Relaxed structures: In0.125Ga0.875As/Al0.4375Ga0.5625As0.625P0.375 on GaAs(001)

Each layer is strained to the substrate's lattice, and an alloy is one quasirandom cell.

A superlattice of the two layers (Al12As37Ga32In4P11), relaxed in r2SCAN:
96
Lattice="7.9917 0 0 0 7.9917 0 0 0 33.7947" pbc="T T T"
Ga 0.013 4.014 0.664
In 0.026 7.975 0.653
Ga 3.971 7.97 0.739
Ga 3.986 4.018 0.751
As 6.018 4.088 2.091
As 1.978 3.997 2.168
As 5.924 7.896 2.156
As 2.066 0.001 2.253
Ga 2.003 2.016 3.636
In 5.994 2.013 3.625
Ga 2 5.978 3.633
Ga 5.991 5.978 3.627
As 0.09 1.997 5.139
As 3.909 2.005 5.139
As 3.997 5.978 5.058
As 7.991 5.993 5.058
Ga 0.015 4.011 6.513
Ga 3.983 4.009 6.502
Ga 0.015 7.975 6.514
Ga 3.982 7.973 6.504
As 2.015 4.009 7.923
As 5.979 3.996 7.902
As 2.001 7.979 7.942
As 5.991 7.991 7.922
Ga 2.015 2.011 9.336
Ga 5.978 2.01 9.338
Ga 2.013 5.983 9.335
Ga 5.975 5.98 9.335
As 0.003 2.082 10.717
As 0.011 5.911 10.696
As 3.994 1.993 10.797
As 3.979 5.997 10.775
Ga 0.024 4.011 12.203
Ga 3.979 4.009 12.203
In 0.021 7.98 12.233
Ga 3.977 7.976 12.222
As 5.995 4.083 13.571
As 2.006 3.997 13.676
As 5.894 7.897 13.691
As 2.098 0.004 13.777
In 5.976 2.033 15.137
Ga 2.022 5.972 15.149
Ga 5.971 5.953 15.131
Ga 2.028 2.024 15.155
As 7.985 5.979 16.538
As 0.092 2.009 16.628
As 4.003 5.966 16.6
As 3.916 2.02 16.689
Al 0.014 4.012 18.009
Al 4.023 7.974 18.023
Al 7.97 7.974 17.969
Ga 3.982 4.012 18.077
P 6.019 4 19.342
P 6.018 7.987 19.333
P 1.971 4.02 19.38
As 1.978 7.965 19.385
Ga 6.042 2.002 20.664
Ga 1.946 2.051 20.717
Al 6.044 5.99 20.672
Al 1.946 5.941 20.761
As 4.011 2.012 22.055
P 7.972 2.013 22.064
As 4.019 5.978 22.062
P 7.965 5.978 22.079
Ga 3.999 0.001 23.445
Al 7.984 0.003 23.369
Ga 7.937 3.989 23.421
Ga 4.051 3.993 23.487
As 6.011 0.004 24.819
As 1.984 3.997 24.82
P 6.008 3.995 24.822
As 1.976 7.991 24.814
Ga 1.99 1.998 26.227
Ga 6.001 2.05 26.182
Ga 6.002 5.945 26.186
Al 1.988 5.995 26.234
As 4.014 2.002 27.611
As 7.972 2.012 27.627
As 4.011 5.993 27.619
As 7.976 5.983 27.636
Al 4.057 0.008 29.035
Al 7.932 0.008 29.018
Ga 4.001 3.991 29.032
Al 7.982 3.991 29.054
P 2.005 3.989 30.347
As 1.988 0.011 30.37
P 6.005 0.007 30.414
P 5.982 3.995 30.369
Ga 6.018 2.027 31.725
Ga 1.971 2.062 31.738
Al 1.968 5.935 31.701
Al 6.018 5.972 31.711
P 0.011 5.886 33.008
As 3.996 2.007 33.148
P 7.989 2.103 33.053
As 3.977 5.987 33.097
